Relaxed crystal structures

Ho2CrO2S4 (Immm), relaxed in r2SCAN+rVV10:
{"group": "Immm", "cell": {"a": 3.75, "b": 3.808, "c": 24.169}, "sites": [["Ho", "4i", 0, 0, 0.2975], ["Cr", "2b", 0, 0.5, 0.5], ["O", "4j", 0.5, 0, 0.2492], ["S", "4i", 0, 0, 0.0592], ["S", "4i", 0, 0, 0.1446]]}

Ho2CrO2S4 (P21/c), relaxed in r2SCAN+rVV10:
{"group": "P2_1/c", "cell": {"a": 9.689, "b": 5.629, "c": 5.55, "beta": 102.09}, "sites": [["Cr", "2a", 0, 0, 0], ["Ho", "4e", 0.3892, 0.4911, 0.2083], ["O", "4e", 0.5097, 0.2493, 0.0033], ["S", "4e", 0.0679, 0.6059, 0.1248], ["S", "4e", 0.2326, 0.0611, 0.1674]]}

Ho2CrO2S4 (P-3m1), relaxed in r2SCAN+rVV10:
{"group": "P-3m1", "cell": {"a": 7.33, "c": 28.574}, "sites": [["S", "1a", 0, 0, 0], ["S", "3e", 0.5, 0, 0], ["Ho", "2d", "2/3", "1/3", 0.0655], ["Ho", "6i", 0.1667, 0.8333, 0.0655], ["O", "2d", "1/3", "2/3", 0.0866], ["O", "6i", 0.8333, 0.1667, 0.0866], ["O", "2d", "2/3", "1/3", 0.1457], ["O", "6i", 0.1667, 0.8333, 0.1458], ["Ho", "2d", "1/3", "2/3", 0.1668], ["Ho", "6i", 0.8333, 0.1667, 0.1668], ["S", "2c", 0, 0, 0.2329], ["S", "6i", 0.5002, 0.4998, 0.2329], ["Cr", "2d", "2/3", "1/3", 0.2837], ["Cr", "6i", 0.1667, 0.8333, 0.2833], ["S", "2d", "1/3", "2/3", 0.3238], ["S", "6i", 0.834, 0.166, 0.3234], ["S", "6i", 0.5192, 0.4808, 0.4272], ["S", "6i", 0.8144, 0.1856, 0.4578]]}

Ho2CrO2S4 (P21/m), relaxed in r2SCAN+rVV10:
{"group": "P2_1/m", "cell": {"a": 6.464, "b": 3.624, "c": 13.85, "beta": 96.95}, "sites": [["Ho", "2e", 0.6097, 0.25, 0.1063], ["Ho", "2e", 0.1124, 0.75, 0.1037], ["O", "2e", 0.9229, 0.25, 0.0611], ["O", "2e", 0.4372, 0.75, 0.0623], ["S", "2e", 0.3044, 0.25, 0.2396], ["S", "2e", 0.8378, 0.75, 0.246], ["Cr", "2e", 0.0267, 0.25, 0.336], ["S", "2e", 0.2163, 0.75, 0.4242], ["S", "2e", 0.744, 0.25, 0.4304]]}

Ho2CrO2S4 (P-1), relaxed in r2SCAN+rVV10:
{"group": "P-1", "cell": {"a": 6.37, "b": 6.398, "c": 27.924, "alpha": 98.06, "beta": 86.61, "gamma": 119.97}, "sites": [["Cr", "2i", 0.3335, 0.6668, 0], ["S", "2i", 0.3553, 0.0303, 0.0473], ["S", "2i", 0.0032, 0.3835, 0.0474], ["S", "2i", 0.6507, 0.6776, 0.0474], ["Ho", "2i", 0.6746, 0.0744, 0.1157], ["Ho", "2i", 0.0071, 0.7421, 0.1157], ["Ho", "2i", 0.3397, 0.4068, 0.1157], ["O", "2i", 0.0085, 0.0876, 0.1364], ["O", "2i", 0.3426, 0.7551, 0.1374], ["O", "2i", 0.6758, 0.4211, 0.1375], ["O", "2i", 0.679, 0.1278, 0.1989], ["O", "2i", 0.0124, 0.7954, 0.1982], ["O", "2i", 0.3448, 0.4604, 0.198], ["Ho", "2i", 0.0136, 0.1419, 0.2197], ["Ho", "2i", 0.3475, 0.8082, 0.2197], ["Ho", "2i", 0.6807, 0.4736, 0.2198], ["S", "2i", 0.3349, 0.1856, 0.2884], ["S", "2i", 0.0353, 0.5334, 0.2882], ["S", "2i", 0.6837, 0.8373, 0.2872], ["Cr", "2i", 0.0054, 0.866, 0.3362], ["Cr", "2i", 0.3753, 0.552, 0.3371], ["S", "2i", 0.0465, 0.2475, 0.3793], ["S", "2i", 0.3446, 0.8976, 0.3771], ["S", "2i", 0.6946, 0.638, 0.3834], ["S", "2i", 0.0764, 0.2699, 0.4531], ["S", "2i", 0.3629, 0.2303, 0.4709], ["S", "2i", 0.2617, 0.8736, 0.4502]]}

Ho2CrO2S4 (P21/m), relaxed in r2SCAN+rVV10:
{"group": "P2_1/m", "cell": {"a": 6.352, "b": 7.331, "c": 28.754, "beta": 92.2}, "sites": [["S", "2a", 0, 0, 0], ["S", "2e", 0.5, 0.25, 0], ["Ho", "4f", 0.3446, 0, 0.0651], ["Ho", "2e", 0.8446, 0.25, 0.0651], ["Ho", "2e", 0.8447, 0.75, 0.0651], ["O", "4f", 0.6815, 0, 0.0861], ["O", "2e", 0.1815, 0.25, 0.0861], ["O", "2e", 0.1816, 0.75, 0.0861], ["O", "4f", 0.3585, 0.0001, 0.1449], ["O", "2e", 0.8586, 0.25, 0.1449], ["O", "2e", 0.8586, 0.75, 0.1449], ["Ho", "4f", 0.6954, 0, 0.1658], ["Ho", "2e", 0.1954, 0.25, 0.1658], ["Ho", "2e", 0.1955, 0.75, 0.1658], ["S", "4f", 0.04, 0.0001, 0.2316], ["S", "2e", 0.5408, 0.25, 0.2316], ["S", "2e", 0.5399, 0.75, 0.2314], ["Cr", "4f", 0.3822, -0.0001, 0.2817], ["Cr", "2e", 0.8825, 0.25, 0.282], ["Cr", "2e", 0.8816, 0.75, 0.2816], ["S", "4f", 0.7222, 0, 0.3218], ["S", "2e", 0.2248, 0.25, 0.3215], ["S", "2e", 0.22, 0.75, 0.3215], ["S", "2e", 0.0325, 0.25, 0.4678], ["S", "4f", 0.0807, 0.0257, 0.4266], ["S", "4f", 0.4027, 0.9736, 0.4285], ["S", "2e", 0.455, 0.75, 0.4705]]}

Ho2CrO2S4 (P21/c), relaxed in r2SCAN+rVV10:
{"group": "P2_1/c", "cell": {"a": 36.622, "b": 5.627, "c": 5.643, "beta": 93.8}, "sites": [["Ho", "4e", 0.0552, 0.0001, 0.0241], ["Ho", "4e", 0.1123, 0.5001, 0.0488], ["Ho", "4e", 0.224, 0.0018, 0.5957], ["Ho", "4e", 0.281, 0.503, 0.6207], ["Cr", "4e", 0.3803, 0.0143, 0.5894], ["Cr", "4e", 0.4605, 0.0047, 0.1439], ["O", "4e", 0.0836, 0.2424, 0.7863], ["O", "4e", 0.0836, 0.7423, 0.7864], ["O", "4e", 0.2506, 0.7451, 0.8518], ["O", "4e", 0.2517, 0.2449, 0.8625], ["S", "4e", 0, 0.1309, 0.3691], ["S", "4e", 0.1672, 0.6307, 0.4416], ["S", "4e", 0.1673, 0.131, 0.2029], ["S", "4e", 0.3195, 0.5323, 0.1495], ["S", "4e", 0.3625, 0.0971, 0.1851], ["S", "4e", 0.3983, 0.6158, 0.4976], ["S", "4e", 0.441, 0.1255, 0.5037], ["S", "4e", 0.4796, 0.6344, 0.2905]]}
